Relaxed structures from a DFT study of interstitial Cu in SiGe (F-43m); an ordered alloy

They can include metastable forms, forms that only their symmetry keeps from distorting, and reference structures, such as a clean host or a free molecule. Many lattices were held, and may come from another functional. Learned potentials proposed many of the starting structures, and made any amorphous part.

A supercell with the defect (1 Cu, 108 Ge and 108 Si atoms, charge +1), relaxed in r2SCAN:
217
Lattice="-0.0001 0 -16.6403 16.6402 0 0.0001 0 -16.6402 0" pbc="T T T"
Ge 2.774 -13.869 -16.638
Ge 8.314 -13.872 -16.634
Ge 13.905 -13.905 -16.602
Ge 11.094 -11.094 -16.611
Ge 2.773 -8.319 -16.639
Ge 8.285 -8.286 -16.606
Ge 13.872 -8.314 -16.635
Ge 5.543 -5.543 -16.638
Ge 2.774 -2.774 -16.638
Ge 8.319 -2.774 -16.639
Ge 13.869 -2.774 -16.638
Ge 0.005 -0.005 -16.637
Si 1.388 -15.255 -15.253
Si 4.158 -12.481 -15.252
Si 1.388 -9.705 -15.252
Si 4.158 -6.932 -15.253
Si 1.387 -4.159 -15.253
Si 6.932 -4.158 -15.253
Si 12.481 -4.158 -15.252
Si 4.159 -1.387 -15.253
Si 9.705 -1.388 -15.252
Si 15.254 -1.388 -15.252
Si 6.927 -15.258 -15.248
Si 12.473 -15.265 -15.242
Si 9.695 -12.491 -15.246
Si 15.265 -12.473 -15.242
Si 6.922 -9.713 -15.243
Si 12.491 -9.695 -15.247
Si 9.713 -6.922 -15.244
Si 15.258 -6.927 -15.248
Ge 0.005 -13.87 -13.862
Ge 5.544 -13.868 -13.864
Ge 11.094 -13.868 -13.862
Ge 2.773 -11.094 -13.865
Ge 8.319 -11.093 -13.862
Ge 13.868 -11.094 -13.862
Ge 0.002 -8.32 -13.864
Ge 5.543 -8.318 -13.863
Ge 11.093 -8.319 -13.862
Ge 2.773 -5.546 -13.865
Ge 8.318 -5.543 -13.863
Ge 13.868 -5.544 -13.864
Ge 0.002 -2.775 -13.865
Ge 5.546 -2.773 -13.865
Ge 11.094 -2.774 -13.865
Ge 2.775 -0.002 -13.865
Ge 8.32 -0.003 -13.864
Ge 13.87 -0.005 -13.862
Si 4.159 -15.254 -12.479
Si 9.704 -15.255 -12.479
Si 15.254 -15.255 -12.479
Si 1.388 -12.48 -12.478
Si 6.931 -12.481 -12.479
Si 12.48 -12.48 -12.478
Si 4.157 -9.706 -12.479
Si 9.706 -9.706 -12.478
Si 15.255 -9.705 -12.479
Si 1.387 -6.932 -12.48
Si 6.931 -6.932 -12.48
Si 12.481 -6.931 -12.479
Si 4.159 -4.159 -12.481
Si 9.706 -4.158 -12.479
Si 15.254 -4.159 -12.479
Si 1.387 -1.387 -12.48
Si 6.932 -1.387 -12.48
Si 12.48 -1.389 -12.478
Ge 2.774 -13.869 -11.093
Ge 8.319 -13.868 -11.093
Ge 13.869 -13.869 -11.093
Ge 0.001 -11.094 -11.094
Ge 5.545 -11.094 -11.093
Ge 11.094 -11.094 -11.093
Ge 2.773 -8.319 -11.094
Ge 8.318 -8.318 -11.094
Ge 13.868 -8.319 -11.093
Ge 0.002 -5.546 -11.094
Ge 5.545 -5.545 -11.093
Ge 11.093 -5.545 -11.094
Ge 2.774 -2.774 -11.093
Ge 8.319 -2.773 -11.094
Ge 13.869 -2.774 -11.093
Ge 0.002 -0.002 -11.092
Ge 5.546 -0.002 -11.094
Ge 11.094 -0.001 -11.093
Si 1.387 -15.254 -9.708
Si 6.932 -15.254 -9.708
Si 12.481 -15.255 -9.709
Si 4.158 -12.48 -9.709
Si 9.706 -12.48 -9.709
Si 15.255 -12.481 -9.709
Si 1.388 -9.706 -9.709
Si 6.931 -9.704 -9.709
Si 12.48 -9.706 -9.71
Si 4.158 -6.932 -9.709
Si 9.704 -6.931 -9.709
Si 15.254 -6.932 -9.708
Si 1.386 -4.159 -9.708
Si 6.931 -4.158 -9.709
Si 12.479 -4.158 -9.709
Si 4.159 -1.387 -9.708
Si 9.706 -1.388 -9.709
Si 15.254 -1.387 -9.708
Ge 0.003 -13.868 -8.323
Ge 5.543 -13.869 -8.324
Ge 11.093 -13.868 -8.325
Ge 2.773 -11.094 -8.322
Ge 8.319 -11.094 -8.325
Ge 13.868 -11.093 -8.325
Ge 0.004 -8.318 -8.324
Ge 5.544 -8.319 -8.323
Ge 11.094 -8.319 -8.325
Ge 2.774 -5.546 -8.321
Ge 8.319 -5.544 -8.323
Ge 13.869 -5.543 -8.324
Ge 0.002 -2.773 -8.321
Ge 5.545 -2.774 -8.321
Ge 11.093 -2.773 -8.322
Ge 2.773 -0.002 -8.321
Ge 8.318 -0.004 -8.324
Ge 13.868 -0.003 -8.323
Si 4.159 -15.254 -6.935
Si 9.713 -15.263 -6.944
Si 15.259 -15.259 -6.94
Si 1.388 -12.481 -6.936
Si 6.923 -12.472 -6.944
Si 12.491 -12.491 -6.942
Si 4.157 -9.704 -6.936
Si 9.693 -9.693 -6.943
Si 15.264 -9.713 -6.945
Si 1.387 -6.932 -6.935
Si 6.926 -6.926 -6.941
Si 12.472 -6.922 -6.945
Si 4.158 -4.158 -6.935
Si 9.704 -4.157 -6.936
Si 15.254 -4.158 -6.935
Si 1.387 -1.387 -6.935
Si 6.932 -1.387 -6.935
Si 12.481 -1.388 -6.936
Ge 8.286 -13.9 -5.581
Ge 13.873 -13.872 -5.553
Ge 11.093 -11.092 -5.577
Ge 8.313 -8.313 -5.554
Ge 13.901 -8.286 -5.582
Ge 2.774 -13.869 -5.548
Ge 0.005 -11.093 -5.548
Ge 5.542 -11.093 -5.548
Ge 2.772 -8.319 -5.548
Ge 0.004 -5.543 -5.549
Ge 5.544 -5.544 -5.547
Ge 11.094 -5.542 -5.548
Ge 2.773 -2.773 -5.548
Ge 8.318 -2.772 -5.548
Ge 13.868 -2.774 -5.548
Ge 0.003 -0.003 -5.547
Ge 5.543 -0.004 -5.548
Ge 11.093 -0.005 -5.548
Si 1.388 -15.255 -4.162
Si 6.923 -15.263 -4.154
Si 12.492 -15.261 -4.173
Si 4.157 -12.48 -4.161
Si 9.674 -12.511 -4.193
Si 15.261 -12.492 -4.172
Si 1.388 -9.706 -4.161
Si 6.924 -9.693 -4.173
Si 12.512 -9.673 -4.194
Si 4.157 -6.931 -4.163
Si 9.693 -6.924 -4.173
Si 15.263 -6.923 -4.154
Si 1.388 -4.158 -4.161
Si 6.93 -4.157 -4.163
Si 12.48 -4.157 -4.161
Si 4.158 -1.388 -4.161
Si 9.706 -1.388 -4.161
Si 15.255 -1.388 -4.162
Ge 0.005 -13.868 -2.773
Ge 5.542 -13.868 -2.773
Ge 11.095 -13.897 -2.772
Ge 2.774 -11.094 -2.773
Ge 8.291 -11.092 -2.774
Cu 11.101 -11.1 -2.766
Ge 13.896 -11.095 -2.773
Ge 0.005 -8.319 -2.774
Ge 5.542 -8.319 -2.773
Ge 11.092 -8.291 -2.775
Ge 2.773 -5.545 -2.773
Ge 8.319 -5.542 -2.773
Ge 13.868 -5.542 -2.774
Ge 0.001 -2.774 -2.773
Ge 5.545 -2.773 -2.773
Ge 11.094 -2.774 -2.773
Ge 2.774 -0.002 -2.773
Ge 8.319 -0.005 -2.773
Ge 13.868 -0.005 -2.773
Si 4.158 -15.255 -1.385
Si 9.695 -15.261 -1.375
Si 15.265 -15.265 -1.394
Si 1.389 -12.48 -1.387
Si 6.926 -12.491 -1.376
Si 12.516 -12.516 -1.351
Si 4.157 -9.706 -1.387
Si 9.673 -9.673 -1.355
Si 15.26 -9.695 -1.375
Si 1.388 -6.931 -1.386
Si 6.922 -6.922 -1.394
Si 12.491 -6.926 -1.376
Si 4.158 -4.158 -1.387
Si 9.706 -4.157 -1.387
Si 15.255 -4.158 -1.385
Si 1.389 -1.389 -1.387
Si 6.931 -1.388 -1.385
Si 12.48 -1.389 -1.387
Ge 0.005 -11.094 0.001
Ge 5.542 -11.093 0.001
Ge 0.003 -5.544 0.001
Ge 11.093 -5.542 0.001
Ge 5.544 -0.003 0.001
Ge 11.094 -0.005 0.001
